Relaxed structures from a DFT study of the fcc Cu(111) / 4 atomic planes of bcc Ta(110) / hcp Ru(0001) junction

They can include metastable forms and reference structures, such as a clean host or a free molecule. Learned potentials proposed many of the starting structures, and made any amorphous part.

The stack (Cu123Ru110Ta72), relaxed in r2SCAN under constraints:
305
Lattice="9.2386 0 0 2.3973 15.0275 0 0 0 42" pbc="T T F"
Cu 5.257 0.061 6.5
Cu 2.767 0.662 6.5
Cu 0.276 1.263 6.5
Cu 7.023 1.864 6.5
Cu 4.532 2.465 6.5
Cu 2.041 3.066 6.5
Cu 8.789 3.668 6.5
Cu 6.298 4.269 6.5
Cu 3.807 4.87 6.5
Cu 1.316 5.471 6.5
Cu 8.064 6.072 6.5
Cu 5.573 6.673 6.5
Cu 3.082 7.274 6.5
Cu 9.83 7.875 6.5
Cu 7.339 8.476 6.5
Cu 4.848 9.077 6.5
Cu 2.357 9.679 6.5
Cu 9.105 10.28 6.5
Cu 6.614 10.881 6.5
Cu 4.123 11.482 6.5
Cu 10.871 12.083 6.5
Cu 8.38 12.684 6.5
Cu 5.889 13.285 6.5
Cu 3.398 13.886 6.5
Cu 10.146 14.487 6.5
Cu 1.362 0.289 8.562
Cu 8.11 0.89 8.562
Cu 5.619 1.491 8.562
Cu 3.128 2.093 8.562
Cu 0.637 2.694 8.562
Cu 7.384 3.295 8.562
Cu 4.894 3.896 8.562
Cu 2.403 4.497 8.562
Cu 9.15 5.098 8.562
Cu 6.659 5.699 8.562
Cu 4.168 6.3 8.562
Cu 1.678 6.901 8.562
Cu 8.425 7.502 8.562
Cu 5.934 8.104 8.562
Cu 3.443 8.705 8.562
Cu 10.191 9.306 8.562
Cu 7.7 9.907 8.562
Cu 5.209 10.508 8.562
Cu 2.718 11.109 8.562
Cu 9.466 11.71 8.562
Cu 6.975 12.311 8.562
Cu 4.484 12.912 8.562
Cu 11.232 13.513 8.562
Cu 8.741 14.115 8.562
Cu 6.25 14.716 8.562
Cu 6.699 0.516 10.582
Cu 4.228 1.119 10.639
Cu 1.759 1.718 10.619
Cu 8.48 2.328 10.595
Cu 5.964 2.932 10.588
Cu 3.494 3.524 10.633
Cu 1.013 4.127 10.618
Cu 7.733 4.73 10.573
Cu 5.233 5.333 10.609
Cu 2.773 5.937 10.631
Cu 9.515 6.53 10.598
Cu 6.989 7.133 10.601
Cu 4.512 7.738 10.64
Cu 8.769 8.917 10.629
Cu 6.279 9.528 10.626
Cu 3.793 10.128 10.645
Cu 10.555 10.729 10.628
Cu 8.059 11.318 10.593
Cu 5.575 11.925 10.633
Cu 3.103 12.543 10.622
Cu 9.839 13.132 10.567
Cu 7.34 13.731 10.611
Cu 4.88 14.345 10.636
Cu 2.392 14.947 10.583
Cu 2.026 8.33 10.655
Cu 10.229 14.567 12.542
Cu 0.358 1.387 12.615
Cu 7.016 1.963 12.584
Cu 8.788 3.823 12.623
Cu 6.322 4.362 12.627
Cu 8.088 6.184 12.59
Cu 10.915 12.197 12.644
Cu 8.46 12.712 12.603
Cu 5.311 0.091 12.69
Cu 4.594 2.545 12.728
Cu 2.077 3.162 12.703
Cu 3.816 4.946 12.717
Cu 1.355 5.613 12.667
Cu 5.561 6.729 12.701
Cu 9.8 7.959 12.733
Cu 7.331 8.508 12.704
Cu 4.897 9.162 12.743
Cu 9.128 10.311 12.671
Cu 6.697 10.915 12.702
Cu 4.168 11.543 12.711
Cu 5.954 13.319 12.714
Cu 3.501 14.012 12.68
Cu 2.866 0.758 12.762
Cu 3.106 7.398 12.758
Cu 2.342 9.756 12.755
Cu 8.113 0.989 14.477
Cu 6.856 5.741 14.645
Cu 8.99 14.041 14.601
Cu 0.472 2.964 14.667
Cu 7.329 3.29 14.704
Cu 9.215 5.553 14.715
Cu 2.654 11.308 14.701
Cu 9.551 11.576 14.715
Cu 7.221 12.339 14.725
Cu 11.394 13.774 14.728
Cu 1.433 0.679 14.835
Cu 5.629 1.366 14.825
Cu 3.233 2.378 14.839
Cu 5.021 4.049 14.767
Cu 2.269 4.663 14.767
Cu 4.083 6.341 14.844
Cu 1.692 7.433 14.837
Cu 5.947 8.009 14.821
Cu 3.58 9.062 14.838
Cu 7.89 9.65 14.81
Cu 5.428 10.689 14.823
Cu 4.481 12.986 14.79
Cu 6.269 14.651 14.852
Ta 8.272 7.624 16.762
Ta 10.559 9.441 16.77
Ta 8.268 1.038 16.974
Ta 1.387 2.654 17.03
Ta 5.932 2.721 17.038
Ta 3.639 4.354 17.039
Ta 8.287 4.366 16.954
Ta 1.367 6.017 17.003
Ta 5.908 6.028 16.998
Ta 5.995 9.345 17.041
Ta 3.703 11.028 17.012
Ta 8.242 11.06 16.999
Ta 5.984 12.721 17.035
Ta 10.579 12.696 16.978
Ta 3.714 14.344 17.045
Ta 8.269 14.437 17.011
Ta 3.626 1.021 17.069
Ta 3.621 7.731 17.053
Ta 8.263 6.043 19.227
Ta 1.318 7.732 19.23
Ta 8.273 9.34 19.229
Ta 10.583 11.025 19.236
Ta 1.319 1.009 19.339
Ta 5.952 1.034 19.331
Ta 8.272 2.704 19.287
Ta 1.331 4.369 19.313
Ta 5.957 4.37 19.309
Ta 3.629 6.047 19.329
Ta 5.951 7.694 19.305
Ta 3.643 9.373 19.31
Ta 5.98 11.023 19.323
Ta 3.677 12.7 19.314
Ta 8.302 12.71 19.302
Ta 10.625 14.375 19.288
Ta 3.643 2.694 19.352
Ta 6.016 14.377 19.351
Ta 3.618 1.022 21.634
Ta 8.238 1.022 21.6
Ta 1.313 2.701 21.621
Ta 5.94 2.705 21.619
Ta 3.629 4.377 21.633
Ta 8.257 4.375 21.598
Ta 1.32 6.042 21.598
Ta 5.953 6.04 21.603
Ta 3.633 7.707 21.615
Ta 8.27 7.701 21.561
Ta 5.971 9.366 21.614
Ta 10.567 9.375 21.564
Ta 3.657 11.034 21.604
Ta 8.287 11.033 21.597
Ta 5.995 12.695 21.628
Ta 10.605 12.699 21.599
Ta 3.692 14.367 21.623
Ta 8.319 14.371 21.615
Ta 8.264 6.035 23.949
Ta 1.356 7.706 23.931
Ta 5.983 7.706 23.94
Ta 3.674 9.376 23.942
Ta 8.299 9.375 23.93
Ta 1.27 1.018 23.951
Ta 5.898 1.021 23.95
Ta 3.592 2.691 23.964
Ta 8.212 2.689 23.954
Ta 1.296 4.361 23.968
Ta 5.925 4.365 23.967
Ta 3.641 6.034 23.965
Ta 5.984 11.044 23.964
Ta 10.594 11.046 23.951
Ta 3.657 12.708 23.967
Ta 8.281 12.714 23.966
Ta 5.972 14.379 23.962
Ta 10.591 14.378 23.953
Ru 2.536 1.022 26.195
Ru 7.156 1.021 26.193
Ru 4.846 2.404 26.214
Ru 9.464 2.405 26.211
Ru 4.771 7.854 26.222
Ru 9.389 7.854 26.215
Ru 2.468 9.204 26.22
Ru 7.09 9.205 26.219
Ru 9.507 13.285 26.25
Ru 2.608 14.663 26.207
Ru 7.229 14.664 26.21
Ru 2.52 3.782 26.258
Ru 7.139 3.78 26.256
Ru 4.807 5.146 26.288
Ru 9.425 5.148 26.286
Ru 2.472 6.505 26.262
Ru 7.093 6.502 26.259
Ru 4.807 10.558 26.263
Ru 9.427 10.558 26.257
Ru 2.539 11.915 26.279
Ru 7.158 11.918 26.284
Ru 4.888 13.284 26.25
Ru 0.952 1.015 28.356
Ru 5.571 1.015 28.358
Ru 3.264 2.378 28.363
Ru 7.884 2.378 28.363
Ru 0.948 3.746 28.379
Ru 5.568 3.746 28.38
Ru 3.248 5.119 28.397
Ru 7.867 5.119 28.396
Ru 5.552 6.49 28.4
Ru 10.17 6.49 28.4
Ru 3.243 7.851 28.393
Ru 7.863 7.85 28.391
Ru 5.561 9.205 28.392
Ru 10.18 9.205 28.391
Ru 3.265 10.567 28.399
Ru 7.886 10.566 28.397
Ru 5.598 11.939 28.395
Ru 10.217 11.938 28.393
Ru 3.314 13.312 28.375
Ru 7.934 13.312 28.377
Ru 5.646 14.68 28.361
Ru 10.265 14.68 28.361
Ru 2.485 1.017 30.503
Ru 7.105 1.017 30.503
Ru 4.801 2.378 30.503
Ru 9.42 2.378 30.503
Ru 2.494 3.743 30.504
Ru 7.113 3.743 30.504
Ru 4.804 5.113 30.506
Ru 9.423 5.113 30.506
Ru 2.494 6.484 30.508
Ru 7.114 6.484 30.507
Ru 4.807 7.849 30.51
Ru 9.426 7.85 30.51
Ru 2.504 9.212 30.51
Ru 7.124 9.211 30.509
Ru 4.827 10.577 30.507
Ru 9.447 10.577 30.506
Ru 2.533 11.949 30.505
Ru 7.153 11.948 30.505
Ru 4.859 13.319 30.503
Ru 9.478 13.318 30.503
Ru 2.563 14.683 30.502
Ru 7.182 14.684 30.503
Ru 0.924 1.013 32.642
Ru 5.543 1.013 32.642
Ru 3.242 2.379 32.642
Ru 7.861 2.379 32.642
Ru 0.94 3.745 32.642
Ru 5.559 3.745 32.642
Ru 3.258 5.112 32.642
Ru 7.877 5.112 32.642
Ru 5.575 6.478 32.642
Ru 10.195 6.478 32.642
Ru 3.274 7.844 32.642
Ru 7.893 7.844 32.642
Ru 5.591 9.21 32.642
Ru 10.211 9.21 32.642
Ru 3.29 10.576 32.642
Ru 7.909 10.576 32.642
Ru 5.607 11.942 32.642
Ru 10.227 11.942 32.642
Ru 3.306 13.308 32.642
Ru 7.925 13.308 32.642
Ru 5.623 14.675 32.642
Ru 10.242 14.675 32.642
Ru 2.473 1.015 34.775
Ru 7.092 1.015 34.775
Ru 4.791 2.381 34.775
Ru 9.41 2.381 34.775
Ru 2.489 3.748 34.775
Ru 7.108 3.748 34.775
Ru 4.806 5.114 34.775
Ru 9.426 5.114 34.775
Ru 2.505 6.48 34.775
Ru 7.124 6.48 34.775
Ru 4.822 7.846 34.775
Ru 9.442 7.846 34.775
Ru 2.521 9.212 34.775
Ru 7.14 9.212 34.775
Ru 4.838 10.578 34.775
Ru 9.458 10.578 34.775
Ru 2.537 11.944 34.775
Ru 7.156 11.944 34.775
Ru 4.854 13.311 34.775
Ru 9.474 13.311 34.775
Ru 2.553 14.677 34.775
Ru 7.172 14.677 34.775

The stack (Cu122Ru110Ta72), relaxed in r2SCAN under constraints:
304
Lattice="9.2386 0 0 2.3973 15.0275 0 0 0 42" pbc="T T F"
Cu 5.257 0.061 6.5
Cu 2.767 0.662 6.5
Cu 0.276 1.263 6.5
Cu 7.023 1.864 6.5
Cu 4.532 2.465 6.5
Cu 2.041 3.066 6.5
Cu 8.789 3.668 6.5
Cu 6.298 4.269 6.5
Cu 3.807 4.87 6.5
Cu 1.316 5.471 6.5
Cu 8.064 6.072 6.5
Cu 5.573 6.673 6.5
Cu 3.082 7.274 6.5
Cu 9.83 7.875 6.5
Cu 7.339 8.476 6.5
Cu 4.848 9.077 6.5
Cu 2.357 9.679 6.5
Cu 9.105 10.28 6.5
Cu 6.614 10.881 6.5
Cu 4.123 11.482 6.5
Cu 10.871 12.083 6.5
Cu 8.38 12.684 6.5
Cu 5.889 13.285 6.5
Cu 3.398 13.886 6.5
Cu 10.146 14.487 6.5
Cu 1.362 0.289 8.562
Cu 8.11 0.89 8.562
Cu 5.619 1.491 8.562
Cu 3.128 2.093 8.562
Cu 0.637 2.694 8.562
Cu 7.384 3.295 8.562
Cu 4.894 3.896 8.562
Cu 2.403 4.497 8.562
Cu 9.15 5.098 8.562
Cu 6.659 5.699 8.562
Cu 4.168 6.3 8.562
Cu 1.678 6.901 8.562
Cu 8.425 7.502 8.562
Cu 5.934 8.104 8.562
Cu 3.443 8.705 8.562
Cu 10.191 9.306 8.562
Cu 7.7 9.907 8.562
Cu 5.209 10.508 8.562
Cu 2.718 11.109 8.562
Cu 9.466 11.71 8.562
Cu 6.975 12.311 8.562
Cu 4.484 12.912 8.562
Cu 11.232 13.513 8.562
Cu 8.741 14.115 8.562
Cu 6.25 14.716 8.562
Cu 6.691 0.514 10.62
Cu 4.203 1.111 10.643
Cu 1.73 1.722 10.626
Cu 8.471 2.309 10.589
Cu 5.985 2.909 10.625
Cu 3.514 3.528 10.614
Cu 1.01 4.128 10.567
Cu 7.747 4.716 10.603
Cu 5.287 5.329 10.626
Cu 2.794 5.938 10.599
Cu 9.505 6.53 10.595
Cu 7.026 7.129 10.632
Cu 4.541 7.724 10.642
Cu 2.047 8.329 10.626
Cu 8.786 8.926 10.605
Cu 6.301 9.524 10.632
Cu 3.821 10.138 10.608
Cu 10.545 10.739 10.564
Cu 8.05 11.331 10.609
Cu 5.59 11.946 10.622
Cu 3.088 12.545 10.587
Cu 9.797 13.145 10.591
Cu 7.325 13.747 10.635
Cu 11.58 14.931 10.621
Cu 4.835 14.346 10.656
Cu 0.3 1.302 12.649
Cu 2.085 3.216 12.633
Cu 8.876 3.714 12.597
Cu 1.397 5.587 12.575
Cu 2.36 9.831 12.616
Cu 9.159 10.344 12.626
Cu 4.172 11.627 12.634
Cu 10.9 12.195 12.565
Cu 5.316 0.15 12.732
Cu 7.113 1.909 12.691
Cu 4.577 2.535 12.698
Cu 6.359 4.306 12.697
Cu 3.902 5.008 12.661
Cu 8.114 6.101 12.682
Cu 5.666 6.775 12.745
Cu 3.103 7.381 12.733
Cu 9.862 7.918 12.667
Cu 7.423 8.545 12.722
Cu 4.876 9.164 12.696
Cu 6.635 10.945 12.705
Cu 8.381 12.727 12.688
Cu 5.926 13.417 12.74
Cu 3.37 13.972 12.727
Cu 10.143 14.52 12.687
Cu 2.746 0.758 12.761
Cu 9.433 5.061 14.594
Cu 3.3 9.015 14.648
Cu 9.697 11.746 14.624
Cu 3.065 2.379 14.68
Cu 0.722 2.559 14.677
Cu 7.646 3.353 14.706
Cu 2.565 4.993 14.708
Cu 10.179 9.207 14.698
Cu 7.883 10.082 14.745
Cu 5.09 10.722 14.732
Cu 2.812 11.636 14.68
Cu 4.002 0.105 14.821
Cu 8.281 0.664 14.778
Cu 5.833 1.734 14.802
Cu 4.869 4.038 14.76
Cu 6.707 5.651 14.816
Cu 4.319 6.756 14.831
Cu 8.477 7.37 14.804
Cu 6.076 8.458 14.82
Cu 6.912 12.37 14.815
Cu 4.531 13.488 14.813
Cu 8.763 14.03 14.794
Ta 1.737 0.462 16.726
Ta 1.794 7.071 16.697
Ta 11.094 13.669 16.719
Ta 1.734 3.742 16.894
Ta 1.855 10.395 16.887
Ta 6.407 0.36 17.001
Ta 4.1 2.038 16.984
Ta 8.647 2.074 16.964
Ta 6.368 3.718 16.996
Ta 4.096 5.366 17.003
Ta 8.649 5.43 16.969
Ta 6.419 7.058 17.021
Ta 4.183 8.69 16.986
Ta 8.727 8.762 16.991
Ta 6.454 10.402 16.998
Ta 4.186 12.059 16.968
Ta 8.73 12.079 16.964
Ta 6.44 13.771 17.015
Ta 8.695 0.359 19.188
Ta 1.743 2.051 19.182
Ta 1.756 5.415 19.183
Ta 1.828 8.716 19.175
Ta 11.09 12.082 19.17
Ta 4.146 13.775 19.187
Ta 4.06 0.389 19.273
Ta 6.379 2.037 19.283
Ta 4.05 3.72 19.269
Ta 8.689 3.726 19.256
Ta 6.386 5.394 19.303
Ta 4.095 7.051 19.276
Ta 8.729 7.075 19.269
Ta 6.438 8.73 19.299
Ta 4.139 10.403 19.255
Ta 8.777 10.408 19.257
Ta 6.457 12.089 19.282
Ta 8.783 13.74 19.262
Ta 1.738 0.387 21.524
Ta 8.691 2.047 21.544
Ta 1.758 3.722 21.529
Ta 1.787 7.064 21.529
Ta 1.823 10.401 21.527
Ta 4.132 12.079 21.54
Ta 8.769 12.079 21.548
Ta 11.085 13.743 21.517
Ta 6.382 0.38 21.574
Ta 4.053 2.045 21.557
Ta 6.386 3.716 21.572
Ta 4.074 5.393 21.561
Ta 8.711 5.395 21.554
Ta 6.408 7.064 21.594
Ta 4.106 8.73 21.559
Ta 8.743 8.732 21.56
Ta 6.436 10.405 21.572
Ta 6.447 13.751 21.572
Ta 4.04 0.373 23.915
Ta 8.673 0.375 23.902
Ta 1.768 2.049 23.89
Ta 6.393 2.047 23.906
Ta 4.096 3.722 23.883
Ta 8.725 3.725 23.881
Ta 1.795 5.401 23.887
Ta 6.417 5.401 23.905
Ta 4.089 7.075 23.911
Ta 8.719 7.079 23.909
Ta 1.777 8.745 23.9
Ta 6.396 8.746 23.918
Ta 4.089 10.407 23.889
Ta 8.719 10.412 23.89
Ta 6.41 12.071 23.897
Ta 11.035 12.07 23.878
Ta 4.107 13.732 23.893
Ta 8.739 13.735 23.904
Ru 5.353 10.596 26.144
Ru 9.975 10.597 26.14
Ru 3.054 11.981 26.134
Ru 7.676 11.981 26.141
Ru 2.92 1.074 26.23
Ru 7.54 1.069 26.23
Ru 0.588 2.424 26.19
Ru 5.206 2.428 26.194
Ru 2.89 3.775 26.159
Ru 7.513 3.776 26.162
Ru 5.214 5.124 26.179
Ru 9.836 5.128 26.173
Ru 2.942 6.479 26.218
Ru 7.562 6.481 26.221
Ru 5.292 7.841 26.221
Ru 9.912 7.843 26.219
Ru 3.019 9.213 26.174
Ru 7.641 9.215 26.178
Ru 5.358 13.364 26.165
Ru 9.98 13.362 26.165
Ru 3.032 14.736 26.21
Ru 7.651 14.735 26.214
Ru 1.366 1.047 28.343
Ru 5.985 1.047 28.344
Ru 3.672 2.416 28.345
Ru 8.291 2.415 28.342
Ru 1.366 3.773 28.335
Ru 5.985 3.773 28.338
Ru 3.685 5.129 28.341
Ru 8.305 5.129 28.34
Ru 1.393 6.494 28.344
Ru 6.012 6.494 28.344
Ru 3.726 7.868 28.333
Ru 8.346 7.868 28.333
Ru 6.062 9.24 28.313
Ru 10.682 9.24 28.312
Ru 3.772 10.605 28.299
Ru 8.391 10.606 28.302
Ru 6.091 11.969 28.299
Ru 10.711 11.968 28.3
Ru 3.781 13.332 28.308
Ru 8.401 13.332 28.31
Ru 6.082 14.701 28.329
Ru 10.702 14.701 28.329
Ru 5.279 7.877 30.449
Ru 9.899 7.878 30.448
Ru 2.985 9.246 30.446
Ru 7.604 9.246 30.446
Ru 5.307 10.609 30.446
Ru 9.927 10.609 30.446
Ru 3.007 11.969 30.446
Ru 7.625 11.969 30.447
Ru 5.321 13.331 30.447
Ru 9.94 13.331 30.446
Ru 3.013 14.697 30.448
Ru 7.632 14.698 30.449
Ru 2.925 1.041 30.451
Ru 7.545 1.041 30.451
Ru 0.616 2.41 30.453
Ru 5.235 2.41 30.454
Ru 2.929 3.775 30.456
Ru 7.549 3.775 30.456
Ru 5.249 5.138 30.454
Ru 9.868 5.137 30.454
Ru 2.954 6.506 30.451
Ru 7.573 6.506 30.451
Ru 1.382 1.038 32.587
Ru 6.002 1.038 32.587
Ru 3.7 2.404 32.587
Ru 8.319 2.404 32.587
Ru 1.398 3.771 32.587
Ru 6.018 3.771 32.587
Ru 3.716 5.137 32.587
Ru 8.335 5.137 32.587
Ru 1.414 6.503 32.587
Ru 6.033 6.503 32.587
Ru 3.732 7.869 32.587
Ru 8.351 7.869 32.587
Ru 6.049 9.235 32.587
Ru 10.669 9.235 32.587
Ru 3.748 10.601 32.587
Ru 8.367 10.601 32.587
Ru 6.065 11.967 32.587
Ru 10.685 11.967 32.587
Ru 3.764 13.334 32.587
Ru 8.383 13.334 32.587
Ru 6.081 14.7 32.587
Ru 10.701 14.7 32.587
Ru 2.931 1.04 34.72
Ru 7.55 1.04 34.72
Ru 0.629 2.407 34.72
Ru 5.249 2.407 34.72
Ru 2.947 3.773 34.72
Ru 7.566 3.773 34.72
Ru 5.265 5.139 34.72
Ru 9.884 5.139 34.72
Ru 2.963 6.505 34.72
Ru 7.582 6.505 34.72
Ru 5.28 7.871 34.72
Ru 9.9 7.871 34.72
Ru 2.979 9.237 34.72
Ru 7.598 9.237 34.72
Ru 5.296 10.603 34.72
Ru 9.916 10.603 34.72
Ru 2.995 11.97 34.72
Ru 7.614 11.97 34.72
Ru 5.312 13.336 34.72
Ru 9.932 13.336 34.72
Ru 3.011 14.702 34.72
Ru 7.63 14.702 34.72

One of the parted halves (Cu125), relaxed in r2SCAN with the first 50 atoms held:
125
Lattice="9.2386 0 0 2.3973 15.0275 0 0 0 42" pbc="T T F"
Cu 5.257 0.061 6.5
Cu 2.767 0.662 6.5
Cu 0.276 1.263 6.5
Cu 7.023 1.864 6.5
Cu 4.532 2.465 6.5
Cu 2.041 3.066 6.5
Cu 8.789 3.668 6.5
Cu 6.298 4.269 6.5
Cu 3.807 4.87 6.5
Cu 1.316 5.471 6.5
Cu 8.064 6.072 6.5
Cu 5.573 6.673 6.5
Cu 3.082 7.274 6.5
Cu 9.83 7.875 6.5
Cu 7.339 8.476 6.5
Cu 4.848 9.077 6.5
Cu 2.357 9.679 6.5
Cu 9.105 10.28 6.5
Cu 6.614 10.881 6.5
Cu 4.123 11.482 6.5
Cu 10.871 12.083 6.5
Cu 8.38 12.684 6.5
Cu 5.889 13.285 6.5
Cu 3.398 13.886 6.5
Cu 10.146 14.487 6.5
Cu 1.362 0.289 8.562
Cu 8.11 0.89 8.562
Cu 5.619 1.491 8.562
Cu 3.128 2.093 8.562
Cu 0.637 2.694 8.562
Cu 7.384 3.295 8.562
Cu 4.894 3.896 8.562
Cu 2.403 4.497 8.562
Cu 9.15 5.098 8.562
Cu 6.659 5.699 8.562
Cu 4.168 6.3 8.562
Cu 1.678 6.901 8.562
Cu 8.425 7.502 8.562
Cu 5.934 8.104 8.562
Cu 3.443 8.705 8.562
Cu 10.191 9.306 8.562
Cu 7.7 9.907 8.562
Cu 5.209 10.508 8.562
Cu 2.718 11.109 8.562
Cu 9.466 11.71 8.562
Cu 6.975 12.311 8.562
Cu 4.484 12.912 8.562
Cu 11.232 13.513 8.562
Cu 8.741 14.115 8.562
Cu 6.25 14.716 8.562
Cu 6.702 0.518 10.614
Cu 4.211 1.119 10.614
Cu 1.72 1.72 10.614
Cu 8.468 2.321 10.614
Cu 5.977 2.923 10.615
Cu 3.486 3.524 10.614
Cu 0.995 4.125 10.614
Cu 7.743 4.725 10.614
Cu 5.252 5.327 10.615
Cu 2.761 5.928 10.614
Cu 9.508 6.529 10.614
Cu 7.017 7.13 10.615
Cu 4.526 7.731 10.614
Cu 2.035 8.333 10.614
Cu 8.783 8.934 10.615
Cu 6.292 9.535 10.614
Cu 3.802 10.135 10.615
Cu 10.549 10.737 10.615
Cu 8.059 11.338 10.615
Cu 5.567 11.939 10.614
Cu 3.076 12.54 10.614
Cu 9.824 13.141 10.615
Cu 7.334 13.743 10.614
Cu 4.842 14.343 10.614
Cu 11.59 14.945 10.615
Cu 5.295 0.147 12.668
Cu 2.803 0.747 12.668
Cu 0.312 1.349 12.667
Cu 7.06 1.95 12.667
Cu 4.569 2.55 12.668
Cu 2.078 3.152 12.667
Cu 8.825 3.753 12.669
Cu 6.334 4.354 12.668
Cu 3.843 4.955 12.667
Cu 1.353 5.556 12.667
Cu 8.101 6.157 12.668
Cu 5.609 6.759 12.668
Cu 3.119 7.359 12.667
Cu 9.866 7.96 12.668
Cu 7.376 8.562 12.668
Cu 4.885 9.162 12.668
Cu 2.393 9.764 12.667
Cu 9.142 10.365 12.668
Cu 6.652 10.966 12.667
Cu 4.16 11.567 12.667
Cu 10.907 12.168 12.669
Cu 8.417 12.769 12.669
Cu 5.926 13.37 12.667
Cu 3.434 13.971 12.668
Cu 10.182 14.573 12.668
Cu 1.396 0.368 14.705
Cu 8.144 0.971 14.706
Cu 5.653 1.572 14.705
Cu 3.161 2.173 14.704
Cu 0.67 2.774 14.706
Cu 7.419 3.375 14.707
Cu 4.928 3.976 14.706
Cu 2.436 4.576 14.706
Cu 9.184 5.179 14.707
Cu 6.693 5.778 14.706
Cu 4.203 6.379 14.705
Cu 1.713 6.98 14.705
Cu 8.46 7.582 14.707
Cu 5.97 8.183 14.706
Cu 3.477 8.784 14.704
Cu 10.225 9.384 14.705
Cu 7.735 9.987 14.706
Cu 5.246 10.588 14.704
Cu 2.756 11.189 14.704
Cu 9.502 11.789 14.707
Cu 7.01 12.391 14.707
Cu 4.52 12.993 14.705
Cu 11.266 13.594 14.707
Cu 8.777 14.194 14.706
Cu 6.286 14.795 14.704
